Relaxed point defects in NaSr15Ir8Ta8O48 (R3)

Each is one defect in a periodic cell, named by the atoms that it adds and removes. Nearby atoms may have rearranged, and its site needn't be the most stable one. Unless it was free, the lattice is the bulk crystal's, which may come from another functional.

One O vacancy (Ir8NaO47Sr15Ta8, net moment 0.9 μB), relaxed in r2SCAN:
79
Lattice="-5.6493 3.2616 9.0929 -5.6493 -3.2616 -9.0929 0 0 27.2787" pbc="T T T"
Ir -2.835 -1.633 -4.55
O -7.099 -2.332 -3.237
Ta -5.654 -3.252 -2.3
O -5.392 -1.632 -1.187
Sr -2.845 -1.622 -1.16
Ir -5.652 -0.007 0.001
O -6.957 -1.088 1.139
O -4.065 -0.69 1.127
O -9.709 -0.619 1.102
Ta -2.752 -1.559 2.318
O -4.299 -2.274 3.325
Sr -5.669 -0.006 3.337
O -2.479 -0.061 3.392
O -8.177 -0.021 3.392
Na -11.164 0.059 3.382
Ir -2.834 1.607 4.532
O -4.309 0.579 5.508
O -9.936 0.637 5.554
O -5.971 -1.625 5.741
Sr -2.805 -1.605 5.706
O -7.083 0.939 5.837
Ta -5.664 0.001 6.827
O -4.258 -0.956 7.818
O -5.328 1.636 7.875
Sr -2.791 1.589 8.008
O -1.346 -0.657 8.105
O -7.033 -0.55 8.166
Ir -5.648 3.249 9.073
Ir -8.497 -1.369 9.278
O -7.006 2.11 10.133
Sr -5.618 -0.009 10.312
O -3.091 0.022 10.252
O -7.089 -2.21 10.443
Ta -2.86 1.651 11.378
O -7.23 0.519 12.415
O -5.314 -1.672 12.491
O -1.577 0.608 12.489
O -4.344 1.079 12.508
Ir -5.648 -0.014 13.631
O -6.966 -1.097 14.756
O -9.723 -0.587 14.794
O -4.091 -0.595 14.798
Sr -2.871 1.652 14.763
O -5.899 1.597 14.88
Ta -8.473 -1.628 15.911
O -4.342 -2.195 17.049
O -2.505 -0.13 17.011
O -8.172 -0.03 17.03
Sr -0.03 0.015 16.99
Sr -5.593 0.058 17.034
O -4.208 2.426 17
Ir -8.478 1.625 18.185
O -9.969 0.638 19.161
Sr -8.464 -1.573 19.272
O -5.889 -1.57 19.288
Sr -2.878 -1.58 19.259
O -4.27 0.779 19.252
Sr -5.692 3.221 19.376
O -7.06 0.939 19.459
Ta -5.656 -0.03 20.479
Ta -0.014 0.006 20.457
O -4.218 -0.926 21.437
Sr -8.43 1.607 21.623
O -5.402 1.599 21.586
O -7.032 -0.639 21.719
O -1.371 -0.632 21.735
Sr -2.856 1.567 21.667
Ir -5.649 3.26 22.723
O -8.77 -0.002 23.84
O -6.965 2.166 23.828
Sr -5.694 -0.058 23.905
O -3.136 0.026 23.888
Ta -8.474 1.624 24.999
O -7.211 0.546 26.088
O -1.572 0.598 26.115
O -4.33 1.084 26.158
O -5.986 1.671 28.427
O -4.248 2.261 30.488
Sr -5.647 3.232 33.007
